Relaxed structures from a DFT study of these cases:
- tetrakis(dimethylamido)hafnium adsorbed on a full inhibitor layer of trimethoxy(propyl)silane (bound by Si(nPr)(OMe)3 + H* → SiC5H13O2* + CH4O; 2.3 per nm²) on hydroxylated monoclinic ZrO2(-111), with 4.5 bridging OH per nm²
- the reaction O-H* + Hf(NMe2)4 → O-Hf(NMe2)3* + HNMe2 (Hf(NMe2)4 = tetrakis(dimethylamido)hafnium) at a full inhibitor layer of trimethoxy(propyl)silane (bound by Si(nPr)(OMe)3 + H* → SiC5H13O2* + CH4O; 2.3 per nm²) on hydroxylated monoclinic ZrO2(-111), with 4.5 bridging OH per nm²
- the reaction [C5H13O2Si]* + Hf(NMe2)4 → NMe2* + [C5H13O2Si]Hf(NMe2)3* (Hf(NMe2)4 = tetrakis(dimethylamido)hafnium) at a full inhibitor layer of trimethoxy(propyl)silane (bound by Si(nPr)(OMe)3 + H* → SiC5H13O2* + CH4O; 2.3 per nm²) on hydroxylated monoclinic ZrO2(-111), with 4.5 bridging OH per nm²
- tetrakis(dimethylamido)hafnium adsorbed on a full inhibitor layer of trimethoxy(propyl)silane (bound by Si(nPr)(OMe)3 + H* → SiC5H13O2* + CH4O; 2.3 per nm²), less one molecule per cell, on hydroxylated monoclinic ZrO2(-111), with 4.5 bridging OH per nm²
- the reaction O-H* + Hf(NMe2)4 → O-Hf(NMe2)3* + HNMe2 (Hf(NMe2)4 = tetrakis(dimethylamido)hafnium) at a full inhibitor layer of trimethoxy(propyl)silane (bound by Si(nPr)(OMe)3 + H* → SiC5H13O2* + CH4O; 2.3 per nm²), less one molecule per cell, on hydroxylated monoclinic ZrO2(-111), with 4.5 bridging OH per nm²
- the reaction O-[C5H13O2Si]* + Hf(NMe2)4 → O-Hf(NMe2)3* + [C5H13O2Si]NMe2* (Hf(NMe2)4 = tetrakis(dimethylamido)hafnium) at a full inhibitor layer of trimethoxy(propyl)silane (bound by Si(nPr)(OMe)3 + H* → SiC5H13O2* + CH4O; 2.3 per nm²), less one molecule per cell, on hydroxylated monoclinic ZrO2(-111), with 4.5 bridging OH per nm²

They can include metastable forms and reference structures, such as a clean host or a free molecule. Learned potentials proposed many of the starting structures, and made any amorphous part.

A slab (C23H72HfN4O84Si3Zr36), relaxed in r2SCAN+rVV10 with the first 45 atoms held:
223
Lattice="11.9703 0 0 -4.9808 11.1149 0 0 0 32.5" pbc="T T F"
H 0.136 2.003 6.001
H 6.455 5.707 6.001
H 0.808 9.414 6
H 7.439 2.711 6.131
H 1.79 6.416 6.131
H -3.862 10.115 6.135
O -0.314 2.757 6.399
O 6.005 6.461 6.4
O 0.357 10.167 6.4
O 7.946 3.331 6.665
O 2.297 7.037 6.664
O -3.355 10.739 6.665
O 10.665 0.424 7.316
O 5.014 4.129 7.315
O -0.636 7.834 7.316
O 4.149 0.677 7.63
O 8.146 0.699 7.563
Zr 9.684 2.355 7.648
O -1.501 4.382 7.631
O 2.496 4.404 7.561
Zr 4.033 6.059 7.648
O -3.155 8.109 7.562
O 4.819 8.087 7.63
Zr -1.617 9.764 7.648
Zr 3.741 2.632 8.046
Zr -1.91 6.337 8.046
Zr 4.411 10.042 8.046
Zr 6.226 0.108 8.101
Zr 0.575 3.813 8.1
Zr 6.894 7.518 8.101
O 1.751 2.014 8.175
O 8.07 5.719 8.178
O 2.42 9.424 8.178
Zr 0.501 0.4 8.405
Zr 6.821 4.106 8.405
Zr 1.17 7.811 8.405
O 5.89 2.14 8.743
O 0.24 5.845 8.743
O 6.559 9.55 8.743
O -0.659 2.231 9.026
O 5.661 5.936 9.027
O 0.01 9.641 9.027
O 8.57 3.07 9.241
O 2.919 6.775 9.241
O -2.731 10.48 9.241
O 3.789 2.989 9.99
O -1.861 6.694 9.99
O 4.459 10.399 9.99
O 6.673 0.175 10.317
O 1.023 3.881 10.317
O 7.342 7.585 10.317
O 0.251 0.317 10.54
O 6.57 4.022 10.54
O 0.92 7.726 10.54
Zr 5.546 2.036 10.862
Zr -0.103 5.74 10.863
Zr 6.216 9.445 10.862
O 4.252 0.467 11.102
O -1.398 4.172 11.101
O 4.921 7.877 11.104
Zr -0.265 2.324 11.154
Zr 6.055 6.028 11.154
Zr 0.405 9.733 11.155
Zr 8.619 3.539 11.267
Zr 2.968 7.243 11.269
Zr -2.682 10.949 11.267
O 9.731 1.736 11.382
O 4.081 5.441 11.382
O -1.569 9.146 11.383
Zr 8.447 0.153 11.58
Zr 2.797 3.858 11.582
Zr -2.853 7.562 11.581
O 1.798 1.856 11.907
O 8.118 5.56 11.906
O 2.467 9.265 11.907
O 7.292 1.98 12.078
O 1.641 5.684 12.081
O -4.009 9.39 12.077
O 4.589 2.995 12.448
O 5.258 10.406 12.447
O -1.06 6.699 12.45
O -0.268 2.667 13.191
O 6.049 6.369 13.19
O 0.398 10.073 13.192
O 8.911 3.592 13.483
O 3.259 7.296 13.485
O -2.39 11.002 13.483
O 8.131 0.051 13.677
O 2.483 3.758 13.681
O -3.168 7.461 13.677
Zr 1.488 1.745 14.052
Zr 7.807 5.45 14.051
Zr 2.156 9.155 14.053
Zr 7.651 2.026 14.311
Zr 2 5.731 14.319
Zr -3.652 9.437 14.308
O 0.26 0.159 14.533
O 5.675 1.481 14.497
Zr 4.537 3.274 14.468
O 6.581 3.862 14.534
O 0.026 5.187 14.501
Zr -1.115 6.98 14.47
O 0.929 7.568 14.538
O 6.343 8.893 14.489
Zr 5.205 10.686 14.466
Zr -1.275 3.615 14.728
Zr 5.045 7.322 14.728
Zr -0.606 11.025 14.73
O 9.742 1.653 15.008
O 4.095 5.36 15.014
O -1.561 9.065 15.013
O 3.276 1.732 15.106
O -2.375 5.438 15.106
O 3.945 9.145 15.104
O 0.525 2.76 15.69
O 6.843 6.466 15.687
O 1.192 10.17 15.69
H 1.075 3.464 16.089
H 7.395 7.171 16.084
H 1.743 10.873 16.09
O 7.715 1.402 16.299
O 2.068 5.111 16.309
O -3.596 8.814 16.292
O 10.233 0.119 16.742
O 4.593 3.82 16.737
O -1.074 7.53 16.745
Si 9.254 1.547 16.849
O 9.886 3.18 16.769
Si 3.613 5.252 16.846
O 4.232 6.895 16.775
Si -2.057 8.959 16.845
O -1.42 10.594 16.778
H 6.212 2.674 17.275
H 0.535 6.387 17.324
H 6.834 10.047 17.298
H 4.618 8.789 17.449
H 4.018 1.352 17.471
H -1.591 5.043 17.463
C 5.66 3.535 17.65
H 6.34 4.392 17.702
C -0.042 7.236 17.693
C 6.276 10.899 17.685
C 3.467 0.474 17.804
H -0.027 0.63 17.8
C 9.851 4.159 17.814
C 4.114 7.891 17.799
H 0.625 8.099 17.789
H 2.423 0.761 17.952
H 8.818 4.439 18.03
H 3.061 8.132 17.965
H 6.416 0.542 18.185
H 0.831 4.113 18.234
H 7.072 7.808 18.18
H 5.268 3.316 18.645
H -2.666 6.75 18.621
H 3.606 10.464 18.616
H 3.892 0.105 18.736
C 8.986 1.488 18.734
H 3.049 3.036 18.673
H -1.64 3.773 18.71
C 3.379 5.189 18.733
H -0.469 6.996 18.67
H 4.571 7.545 18.725
C -2.353 8.903 18.722
H 5.842 10.646 18.654
H 8.379 2.35 19.037
H 2.751 6.034 19.034
H -3.006 9.743 18.987
C 8.283 0.207 19.226
C 6.763 0.307 19.191
C 1.201 3.957 19.247
H 4.337 5.356 19.24
C -3.007 7.6 19.222
C 7.44 7.628 19.19
H 9.939 1.615 19.263
C 2.724 3.899 19.263
H -1.424 9.082 19.278
H 7.019 6.68 19.541
H 1.314 10.485 19.501
H 0.759 3.036 19.638
H 7.051 8.425 19.832
H 6.408 1.098 19.859
H 0.843 4.789 19.863
H 1.625 7.533 20.023
H -2.683 7.392 20.249
H 3.057 3.705 20.29
H 3.617 11.09 20.251
H 0.418 8.696 20.582
H 8.928 4.883 20.669
H -1.272 4.964 20.724
C 1.246 8.062 20.909
C 9.805 4.81 21.332
H 2.059 8.721 21.259
H -3.231 10.005 21.305
H 2.308 5.7 21.554
H 9.829 3.779 21.72
H -0.866 10.79 21.705
N 0.809 7.142 21.936
H -3.8 8.588 22.199
C -3.165 9.475 22.267
N -2.223 5.786 22.393
C 1.897 6.293 22.382
H 7.638 5.768 22.606
N -1.806 9.1 22.576
C -0.925 10.246 22.662
H 2.726 6.879 22.808
Hf -0.965 7.289 22.933
H 0.097 9.937 22.917
H -3.587 10.138 23.037
H 1.556 5.594 23.152
C 8.553 5.637 23.202
H -1.253 10.963 23.43
H 8.499 4.644 23.674
H 8.533 6.38 24.008
H -0.579 4.979 24.787
N -0.623 7.074 24.934
H -0.64 9.11 25.445
C -0.441 5.769 25.531
C -0.495 8.132 25.911
H 0.565 5.651 25.963
H -1.164 5.586 26.341
H 0.497 8.13 26.387
H -1.239 8.035 26.716

A slab (C23H72HfN4O84Si3Zr36), relaxed in r2SCAN+rVV10 with the first 45 atoms held:
223
Lattice="11.9703 0 0 -4.9808 11.1149 0 0 0 32.5" pbc="T T F"
H 0.136 2.003 6.001
H 6.455 5.707 6.001
H 0.808 9.414 6
H 7.439 2.711 6.131
H 1.79 6.416 6.131
H -3.862 10.115 6.135
O -0.314 2.757 6.399
O 6.005 6.461 6.4
O 0.357 10.167 6.4
O 7.946 3.331 6.665
O 2.297 7.037 6.664
O -3.355 10.739 6.665
O 10.665 0.424 7.316
O 5.014 4.129 7.315
O -0.636 7.834 7.316
O 4.149 0.677 7.63
O 8.146 0.699 7.563
Zr 9.684 2.355 7.648
O -1.501 4.382 7.631
O 2.496 4.404 7.561
Zr 4.033 6.059 7.648
O -3.155 8.109 7.562
O 4.819 8.087 7.63
Zr -1.617 9.764 7.648
Zr 3.741 2.632 8.046
Zr -1.91 6.337 8.046
Zr 4.411 10.042 8.046
Zr 6.226 0.108 8.101
Zr 0.575 3.813 8.1
Zr 6.894 7.518 8.101
O 1.751 2.014 8.175
O 8.07 5.719 8.178
O 2.42 9.424 8.178
Zr 0.501 0.4 8.405
Zr 6.821 4.106 8.405
Zr 1.17 7.811 8.405
O 5.89 2.14 8.743
O 0.24 5.845 8.743
O 6.559 9.55 8.743
O -0.659 2.231 9.026
O 5.661 5.936 9.027
O 0.01 9.641 9.027
O 8.57 3.07 9.241
O 2.919 6.775 9.241
O -2.731 10.48 9.241
O 3.79 2.989 9.99
O -1.862 6.693 9.989
O 4.458 10.398 9.99
O 6.673 0.175 10.318
O 1.022 3.88 10.317
O 7.342 7.585 10.317
O 0.251 0.317 10.539
O 6.57 4.022 10.54
O 0.92 7.727 10.54
Zr 5.547 2.035 10.863
Zr -0.105 5.74 10.862
Zr 6.216 9.445 10.863
O 4.252 0.467 11.102
O -1.399 4.173 11.104
O 4.922 7.877 11.103
Zr -0.265 2.323 11.154
Zr 6.055 6.028 11.155
Zr 0.405 9.733 11.155
Zr 8.618 3.538 11.268
Zr 2.968 7.244 11.268
Zr -2.682 10.949 11.268
O 9.731 1.736 11.381
O 4.081 5.441 11.381
O -1.57 9.146 11.382
Zr 8.447 0.153 11.582
Zr 2.797 3.858 11.581
Zr -2.854 7.563 11.581
O 1.798 1.855 11.905
O 8.117 5.56 11.907
O 2.467 9.265 11.908
O 7.291 1.98 12.079
O 1.641 5.686 12.078
O -4.009 9.39 12.079
O 4.591 2.996 12.45
O -1.061 6.702 12.447
O 5.259 10.405 12.448
O -0.27 2.662 13.189
O 6.048 6.367 13.192
O 0.4 10.074 13.192
O 8.908 3.59 13.485
O 3.259 7.296 13.484
O -2.39 11.001 13.483
O 8.133 0.052 13.68
O 2.481 3.757 13.676
O -3.17 7.462 13.677
Zr 1.487 1.744 14.051
Zr 7.806 5.449 14.052
Zr 2.156 9.155 14.054
Zr 7.649 2.026 14.318
Zr 1.999 5.732 14.31
Zr -3.65 9.435 14.314
O 0.262 0.156 14.534
O 5.675 1.482 14.498
Zr 4.536 3.276 14.469
O 6.58 3.863 14.542
O 0.024 5.188 14.489
Zr -1.116 6.982 14.467
O 0.93 7.569 14.538
O 6.345 8.89 14.497
Zr 5.207 10.682 14.468
Zr -1.274 3.618 14.725
Zr 5.044 7.318 14.73
Zr -0.607 11.026 14.727
O 9.747 1.653 15.013
O 4.09 5.358 15.014
O -1.559 9.063 15.009
O 3.276 1.736 15.103
O -2.375 5.441 15.102
O 3.945 9.141 15.104
O 0.526 2.763 15.683
O 6.844 6.466 15.69
O 1.191 10.171 15.692
H 1.078 3.469 16.076
H 7.397 7.172 16.082
H 1.742 10.874 16.092
O 7.72 1.405 16.302
O 2.057 5.101 16.295
O -3.585 8.801 16.302
O 10.241 0.109 16.734
O -1.068 7.525 16.747
Si 9.267 1.548 16.838
O 9.891 3.193 16.765
O 4.575 3.823 16.76
O 4.23 6.889 16.776
O -1.432 10.598 16.765
Si 3.593 5.253 16.853
Si -2.048 8.955 16.853
H 6.202 2.694 17.315
H 0.539 6.365 17.3
H 6.845 10.041 17.3
H 3.979 1.375 17.422
H 4.672 8.775 17.439
H -1.613 5.067 17.452
C 0.014 7.254 17.649
H 0.712 8.098 17.648
H 0.014 0.642 17.725
C 5.641 3.554 17.679
H 6.313 4.418 17.729
C 6.306 10.915 17.664
C 3.513 0.469 17.805
C 9.808 4.191 17.79
C 4.169 7.883 17.808
H 8.766 4.48 17.946
H 3.129 8.14 18.02
H 2.479 0.701 18.068
H 6.443 0.435 18.245
H 0.82 4.01 18.164
H 7.17 7.734 18.202
H 4.052 0.116 18.681
C 9.018 1.499 18.718
H 5.247 3.339 18.676
H 10.238 3.822 18.72
C 3.317 5.217 18.735
H -2.552 6.747 18.74
H -0.362 7.087 18.66
H 4.66 7.527 18.712
C -2.294 8.909 18.742
H 3.675 10.463 18.67
H 5.894 10.708 18.654
H 3.067 3.054 18.766
H 8.39 2.351 18.997
H 2.68 6.066 19.012
H -2.931 9.753 19.035
H 9.97 1.667 19.237
C 1.154 3.915 19.197
C 7.52 7.61 19.227
H -1.337 9.09 19.246
C 8.349 0.221 19.257
C 6.828 0.299 19.257
C 2.676 3.933 19.29
H 4.268 5.401 19.25
C -2.927 7.615 19.291
H 0.745 2.985 19.603
H 7.11 6.674 19.619
H 1.399 10.509 19.68
H 0.721 4.746 19.762
H 7.104 8.431 19.82
H 6.493 1.151 19.858
H 7.599 4.102 20.241
H 8.681 0.038 20.283
H 2.958 3.805 20.341
H -2.621 7.467 20.334
H 4.3 1.629 20.709
H 3.522 0.051 20.924
H 5.243 4.465 20.945
H 8.659 3.142 21.28
C 7.834 3.857 21.289
C 3.757 1.003 21.423
H 2.796 1.5 21.637
H 3.288 9.541 21.739
H 8.186 4.787 21.762
N 6.69 3.309 21.976
C 5.57 4.23 21.969
H 9.799 0.401 22.314
H 1.626 9.601 22.352
H 4.701 3.801 22.489
H 5.813 5.183 22.464
N 4.536 0.791 22.623
C 2.66 9.862 22.585
N 7.753 0.165 22.833
Hf 6.35 1.613 23.052
C 9.107 0.569 23.153
H -1.387 10.09 23.161
H 9.145 1.639 23.395
H 2.975 9.271 23.459
C -1.157 11.082 23.577
H 2.868 0.422 23.88
H 9.503 0.026 24.024
H -0.564 10.935 24.484
H 5.86 4.087 24.813
N 6.385 2.065 25.042
H 6.951 0.133 25.641
C 6.089 3.366 25.601
C 6.702 1.105 26.077
H 6.94 3.765 26.175
H 5.227 3.331 26.284
H 7.564 1.428 26.681
H 5.86 0.958 26.772

A slab (C23H72HfN4O84Si3Zr36), relaxed in r2SCAN+rVV10 with the first 45 atoms held:
223
Lattice="11.9703 0 0 -4.9808 11.1149 0 0 0 32.5" pbc="T T F"
H 0.136 2.003 6.001
H 6.455 5.707 6.001
H 0.808 9.414 6
H 7.439 2.711 6.131
H 1.79 6.416 6.131
H -3.862 10.115 6.135
O -0.314 2.757 6.399
O 6.005 6.461 6.4
O 0.357 10.167 6.4
O 7.946 3.331 6.665
O 2.297 7.037 6.664
O -3.355 10.739 6.665
O 10.665 0.424 7.316
O 5.014 4.129 7.315
O -0.636 7.834 7.316
O 4.149 0.677 7.63
O 8.146 0.699 7.563
Zr 9.684 2.355 7.648
O -1.501 4.382 7.631
O 2.496 4.404 7.561
Zr 4.033 6.059 7.648
O -3.155 8.109 7.562
O 4.819 8.087 7.63
Zr -1.617 9.764 7.648
Zr 3.741 2.632 8.046
Zr -1.91 6.337 8.046
Zr 4.411 10.042 8.046
Zr 6.226 0.108 8.101
Zr 0.575 3.813 8.1
Zr 6.894 7.518 8.101
O 1.751 2.014 8.175
O 8.07 5.719 8.178
O 2.42 9.424 8.178
Zr 0.501 0.4 8.405
Zr 6.821 4.106 8.405
Zr 1.17 7.811 8.405
O 5.89 2.14 8.743
O 0.24 5.845 8.743
O 6.559 9.55 8.743
O -0.659 2.231 9.026
O 5.661 5.936 9.027
O 0.01 9.641 9.027
O 8.57 3.07 9.241
O 2.919 6.775 9.241
O -2.731 10.48 9.241
O 3.788 2.988 9.991
O -1.86 6.692 9.989
O 4.457 10.398 9.991
O 6.673 0.174 10.32
O 1.023 3.88 10.319
O 7.339 7.585 10.318
O 0.251 0.319 10.54
O 6.57 4.021 10.541
O 0.921 7.727 10.542
Zr 5.547 2.035 10.863
Zr -0.101 5.739 10.862
Zr 6.213 9.446 10.863
O 4.254 0.466 11.106
O -1.398 4.172 11.108
O 4.921 7.877 11.112
Zr -0.264 2.324 11.156
Zr 6.055 6.027 11.156
Zr 0.405 9.733 11.158
Zr 8.618 3.537 11.269
Zr 2.967 7.242 11.272
Zr -2.681 10.952 11.266
O 9.731 1.736 11.383
O 4.08 5.441 11.384
O -1.569 9.148 11.386
Zr 8.446 0.153 11.585
Zr 2.797 3.857 11.586
Zr -2.855 7.562 11.577
O 1.799 1.858 11.91
O 8.118 5.559 11.906
O 2.468 9.264 11.915
O 7.292 1.978 12.081
O 1.642 5.684 12.081
O -4.009 9.393 12.071
O 4.588 2.992 12.45
O -1.061 6.7 12.444
O 5.257 10.41 12.449
O -0.267 2.662 13.194
O 6.046 6.36 13.194
O 0.4 10.071 13.198
O 8.91 3.588 13.486
O 3.258 7.294 13.495
O -2.392 11.007 13.483
O 8.133 0.051 13.685
O 2.485 3.757 13.688
O -3.173 7.46 13.67
Zr 1.489 1.746 14.059
Zr 7.806 5.449 14.053
Zr 2.158 9.154 14.063
Zr 7.65 2.026 14.323
Zr 1.997 5.732 14.329
Zr -3.658 9.441 14.297
O 0.256 0.162 14.539
O 5.676 1.478 14.495
Zr 4.538 3.267 14.472
O 6.581 3.86 14.539
O 0.025 5.19 14.493
Zr -1.119 6.981 14.46
O 0.925 7.571 14.547
O 6.337 8.893 14.47
Zr 5.202 10.684 14.472
Zr -1.273 3.618 14.725
Zr 5.049 7.322 14.731
Zr -0.605 11.02 14.733
O 9.742 1.655 15.019
O 4.094 5.355 15.024
O -1.575 9.066 15.003
O 3.278 1.725 15.119
O -2.374 5.439 15.099
O 3.946 9.143 15.118
O 0.529 2.769 15.693
O 6.853 6.478 15.685
O 1.196 10.179 15.701
H 1.073 3.466 16.112
H 7.4 7.188 16.081
H 1.747 10.882 16.101
O 7.721 1.407 16.315
O 2.072 5.134 16.321
O -3.61 8.824 16.278
O 4.597 3.804 16.73
O -1.107 7.512 16.731
O 10.231 0.115 16.761
O 9.916 3.189 16.768
Si 3.629 5.248 16.84
O 4.278 6.879 16.782
Si -2.071 8.948 16.835
O -1.385 10.557 16.787
Si 9.268 1.555 16.851
H 6.126 2.553 17.301
H 0.493 6.353 17.314
H -1.523 5.061 17.395
H 6.818 10.034 17.35
H 3.966 1.331 17.457
H 4.808 8.738 17.458
H 0.073 0.652 17.627
C 5.583 3.414 17.692
C -0.062 7.225 17.664
H 0.629 8.074 17.718
C 6.328 10.955 17.667
C 10.063 4.139 17.828
H 6.295 4.232 17.844
C 3.86 0.331 17.876
C 4.386 7.817 17.858
H 9.095 4.357 18.282
H 3.399 8.044 18.264
H 4.782 0.036 18.385
H 7.9 7.492 18.431
H 3.033 0.332 18.585
H 2.865 3.045 18.623
H 5.115 3.156 18.645
H -1.217 3.764 18.585
H 5.03 7.422 18.646
H 7.29 0.233 18.748
C 8.983 1.564 18.73
C 3.368 5.161 18.719
H -0.482 7.026 18.652
C -2.449 8.886 18.698
H 5.953 10.846 18.687
H 1.498 4.104 18.814
H -3.099 9.745 18.913
H 8.375 2.45 18.952
H 2.843 6.064 19.046
H -2.584 6.738 18.953
C 2.531 3.948 19.146
C -3.214 7.622 19.103
H 3.82 10.546 19.102
C 8.236 0.352 19.291
H 9.91 1.708 19.3
H 4.315 5.17 19.274
H -1.578 9.017 19.353
H 1.594 7.354 19.836
H 1.776 9.124 19.845
C 1.355 8.269 20.397
H 0.259 8.385 20.356
C 8.272 7.658 20.548
C 2.566 3.702 20.65
H 7.596 8.504 20.706
C 7.967 0.493 20.787
H 0.074 5.801 20.816
H 7.734 6.745 20.819
H 1.926 2.865 20.946
H -1.669 5.47 20.882
H 7.373 1.39 20.986
H 3.584 3.476 20.982
H -1.637 11.007 20.996
H 0.125 10.839 21.136
H 2.234 4.587 21.201
H -2.855 7.772 21.237
H 2.45 10.753 21.207
H 8.906 0.596 21.338
H 3.565 7.092 21.388
H 3.791 8.848 21.394
C -0.744 5.514 21.482
C -0.799 10.945 21.71
H -0.538 4.49 21.831
N 1.813 8.205 21.767
C 3.241 8.025 21.874
H 4.227 0.797 22.236
N -0.863 6.44 22.586
N -0.965 9.844 22.629
H -3.085 9.947 22.692
H 3.538 7.986 22.923
Hf 0.172 8.173 22.944
H 9.06 6.038 22.992
C -2.211 9.954 23.362
C -1.927 6.048 23.488
H -1.756 5.041 23.899
H -2.253 10.882 23.952
H -2.329 9.12 24.064
H -1.991 6.735 24.339
N 0.664 8.149 24.915
H 0.882 6.06 24.965
H 0.468 10.214 25.227
C 0.951 6.923 25.633
C 0.701 9.305 25.787
H 1.962 6.933 26.067
H 1.694 9.434 26.244
H 0.244 6.765 26.462
H -0.025 9.217 26.61

A slab (C15H48O84Si3Zr36), relaxed in r2SCAN+rVV10 with the first 45 atoms held:
186
Lattice="11.9703 0 0 -4.9808 11.1149 0 0 0 30" pbc="T T F"
H 0.136 2.003 6.001
H 6.455 5.707 6.001
H 0.808 9.414 6
H 7.439 2.711 6.131
H 1.79 6.416 6.131
H -3.862 10.115 6.135
O -0.314 2.757 6.399
O 6.005 6.461 6.4
O 0.357 10.167 6.4
O 7.946 3.331 6.665
O 2.297 7.037 6.664
O -3.355 10.739 6.665
O 10.665 0.424 7.316
O 5.014 4.129 7.315
O -0.636 7.834 7.316
O 4.149 0.677 7.63
O 8.146 0.699 7.563
Zr 9.684 2.355 7.648
O -1.501 4.382 7.631
O 2.496 4.404 7.561
Zr 4.033 6.059 7.648
O -3.155 8.109 7.562
O 4.819 8.087 7.63
Zr -1.617 9.764 7.648
Zr 3.741 2.632 8.046
Zr -1.91 6.337 8.046
Zr 4.411 10.042 8.046
Zr 6.226 0.108 8.101
Zr 0.575 3.813 8.1
Zr 6.894 7.518 8.101
O 1.751 2.014 8.175
O 8.07 5.719 8.178
O 2.42 9.424 8.178
Zr 0.501 0.4 8.405
Zr 6.821 4.106 8.405
Zr 1.17 7.811 8.405
O 5.89 2.14 8.743
O 0.24 5.845 8.743
O 6.559 9.55 8.743
O -0.659 2.231 9.026
O 5.661 5.936 9.027
O 0.01 9.641 9.027
O 8.57 3.07 9.241
O 2.919 6.775 9.241
O -2.731 10.48 9.241
O 3.788 2.987 9.99
O -1.861 6.692 9.989
O 4.458 10.397 9.99
O 6.672 0.174 10.318
O 1.022 3.879 10.317
O 7.341 7.584 10.317
O 0.251 0.317 10.539
O 6.57 4.022 10.539
O 0.92 7.727 10.539
Zr 5.546 2.035 10.862
Zr -0.104 5.74 10.862
Zr 6.215 9.445 10.862
O 4.253 0.467 11.105
O -1.398 4.172 11.105
O 4.922 7.876 11.106
Zr -0.265 2.323 11.156
Zr 6.055 6.027 11.156
Zr 0.404 9.732 11.155
Zr 8.618 3.539 11.268
Zr 2.968 7.244 11.268
Zr -2.682 10.949 11.267
O 9.731 1.736 11.381
O 4.08 5.441 11.383
O -1.57 9.146 11.382
Zr 8.447 0.152 11.581
Zr 2.796 3.857 11.582
Zr -2.855 7.562 11.58
O 1.797 1.855 11.908
O 8.116 5.559 11.908
O 2.467 9.264 11.908
O 7.292 1.98 12.077
O 1.642 5.685 12.075
O -4.009 9.39 12.076
O 4.589 2.996 12.448
O -1.061 6.703 12.446
O 5.259 10.407 12.447
O -0.271 2.66 13.194
O 6.046 6.362 13.195
O 0.4 10.07 13.193
O 8.909 3.593 13.485
O 3.259 7.297 13.486
O -2.391 11.003 13.484
O 8.132 0.048 13.677
O 2.481 3.754 13.679
O -3.171 7.458 13.675
Zr 1.487 1.744 14.055
Zr 7.806 5.449 14.056
Zr 2.158 9.154 14.056
Zr 7.647 2.027 14.31
Zr 1.995 5.733 14.309
Zr -3.654 9.437 14.308
O 0.257 0.159 14.537
O 5.672 1.479 14.483
Zr 4.534 3.27 14.469
O 6.577 3.862 14.539
O 0.02 5.186 14.478
Zr -1.118 6.978 14.466
O 0.925 7.57 14.537
O 6.341 8.89 14.482
Zr 5.203 10.681 14.468
Zr -1.275 3.615 14.729
Zr 5.047 7.318 14.731
Zr -0.605 11.02 14.728
O 9.738 1.653 15.009
O 4.086 5.356 15.015
O -1.567 9.063 15.007
O 3.276 1.728 15.115
O -2.374 5.437 15.112
O 3.946 9.14 15.114
O 0.527 2.77 15.691
O 6.85 6.474 15.69
O 1.199 10.18 15.693
H 1.073 3.474 16.095
H 7.399 7.181 16.087
H 1.751 10.89 16.082
O 7.712 1.403 16.291
O 2.054 5.128 16.291
O -3.59 8.818 16.29
O 10.24 0.111 16.745
O 4.572 3.815 16.745
Si 9.257 1.539 16.838
O 9.909 3.165 16.779
Si 3.6 5.251 16.839
O 4.271 6.868 16.782
O -1.07 7.52 16.751
Si -2.048 8.949 16.844
O -1.373 10.564 16.786
H 6.118 2.596 17.337
H 6.849 10.062 17.339
H 0.507 6.344 17.353
H 3.943 1.345 17.459
H -1.563 5.031 17.453
H 4.869 8.701 17.469
H 0.091 0.69 17.563
H 0.736 8.083 17.607
C 6.356 10.987 17.638
C 5.583 3.474 17.7
C 0.01 7.265 17.659
H 6.295 4.299 17.797
C 3.895 0.337 17.87
C 10.033 4.093 17.862
C 4.401 7.799 17.861
H 4.853 0.072 18.326
H 9.059 4.282 18.313
H 3.419 8.067 18.252
H 2.387 11.105 18.44
H 1.485 3.977 18.518
H 7.967 7.457 18.471
H 3.108 0.299 18.62
H -1.247 3.709 18.614
C 8.909 1.474 18.706
H 5.136 3.26 18.674
C 3.252 5.186 18.707
H -0.364 7.165 18.68
H 5.017 7.376 18.656
C -2.413 8.891 18.71
H 5.999 10.902 18.666
H 2.929 3.041 18.786
H 8.236 2.312 18.932
H -3.08 9.736 18.928
H 2.678 6.081 18.979
H -2.491 6.741 18.966
H 3.9 10.444 18.998
C 8.203 0.18 19.124
C 2.417 3.96 19.092
C -3.139 7.609 19.128
H 9.79 1.632 19.34
H 4.156 5.225 19.328
H -1.534 9.043 19.348
C 7.687 0.209 20.557
C 2.095 3.891 20.581
C 8.367 7.627 20.579
H 6.961 1.015 20.691
H 1.492 3.013 20.827
H 7.681 8.46 20.756
H 2.217 10.386 20.833
H 1.539 4.778 20.899
H 7.849 6.704 20.853
H 3.009 3.848 21.179
H 8.501 0.381 21.265
H -2.758 7.751 21.261
